Relaxed surfaces of SnNbO4 (Cm)

Miller indices refer to the conventional cell with roughly a = 13.3 Å, b = 3.9 Å, c = 6.4 Å, beta = 92.3°. A slab's termination, or an adsorbate's site, needn't be the most stable one. Unless it was free, the lattice is the bulk crystal's, which may come from another functional.

A (010) slab (18 Nb, 72 O and 18 Sn atoms), relaxed in r2SCAN with the first 36 atoms held:
108
Lattice="6.2767 0 0 -0.6398 13.204 0 0 0 30.1063" pbc="T T F"
O 2.93 1.323 13.137
O 5.636 3.937 13.137
O 2.913 6.322 13.137
Sn 5.929 6.634 13.137
O 4.731 8.433 13.137
Nb 2.701 8.493 13.137
O 0.925 9.125 13.137
O 3.299 10.327 13.137
Nb 5.573 10.34 13.137
O 0.724 11.648 13.137
Sn 2.604 12.257 13.137
O 4.626 12.462 13.137
Sn 6.249 0.032 15.053
O 5.051 1.831 15.053
Nb 3.021 1.891 15.053
O 1.244 2.523 15.053
O 3.619 3.725 15.053
Nb 5.893 3.738 15.053
O 1.044 5.046 15.053
Sn 2.924 5.655 15.053
O 4.946 5.86 15.053
O 2.61 7.925 15.053
O 5.317 10.539 15.053
O 2.593 12.924 15.053
O 2.93 1.323 16.969
O 5.636 3.937 16.969
O 2.913 6.322 16.969
Sn 5.929 6.634 16.969
O 4.731 8.433 16.969
Nb 2.701 8.493 16.969
O 0.925 9.125 16.969
O 3.299 10.327 16.969
Nb 5.573 10.34 16.969
O 0.724 11.648 16.969
Sn 2.604 12.257 16.969
O 4.626 12.462 16.969
O 1.823 1.937 6.428
O 4.95 2.47 6.68
O 4.346 5.558 6.688
O 0.807 4.849 6.91
Sn 5.259 12.698 7.282
Nb 5.392 4.14 7.4
O 3.06 13.12 7.433
Nb 3.172 1.893 7.474
Sn 2.525 5.633 7.523
O 2.309 7.684 7.547
O 5.097 10.603 7.503
O 3.232 3.763 8.094
O 0.691 11.669 9.092
O 5.673 3.853 9.236
Nb 2.575 8.441 9.27
O 3.163 10.294 9.316
Nb 5.481 10.311 9.271
Sn 2.561 12.259 9.263
O 2.712 1.312 9.376
O 3.016 6.267 9.362
Sn 5.765 6.75 9.429
O 4.617 8.435 9.419
O 0.759 9 9.45
O 4.61 12.425 9.396
O 5.005 1.815 11.144
O 0.984 5.132 11.08
Nb 3.01 1.876 11.224
Nb 5.9 3.714 11.23
O 4.94 5.916 11.233
O 2.545 7.873 11.238
O 2.567 12.91 11.213
Sn 5.618 13.157 11.222
O 1.206 2.604 11.334
O 3.627 3.734 11.269
Sn 2.895 5.635 11.257
O 5.312 10.625 11.251
O 1.206 2.604 18.772
O 3.627 3.734 18.837
Sn 2.895 5.635 18.849
Nb 3.01 1.876 18.882
Nb 5.9 3.714 18.876
O 4.94 5.916 18.873
O 2.545 7.873 18.868
O 5.312 10.625 18.855
O 2.567 12.91 18.894
Sn 5.618 13.157 18.884
O 5.005 1.815 18.963
O 0.984 5.132 19.027
O 2.712 1.312 20.73
O 3.016 6.267 20.744
Sn 5.765 6.75 20.677
O 4.617 8.435 20.687
O 0.759 9 20.657
O 4.61 12.425 20.71
Nb 2.575 8.441 20.836
O 3.163 10.294 20.79
Nb 5.481 10.311 20.835
Sn 2.561 12.259 20.844
O 5.673 3.853 20.871
O 0.691 11.669 21.015
O 3.232 3.763 22.013
Nb 3.172 1.893 22.633
Sn 2.525 5.633 22.584
O 2.309 7.684 22.559
O 5.097 10.603 22.603
Nb 5.392 4.14 22.707
O 3.06 13.12 22.674
Sn 5.259 12.698 22.824
O 0.807 4.849 23.196
O 4.95 2.47 23.426
O 4.346 5.558 23.419
O 1.823 1.937 23.678
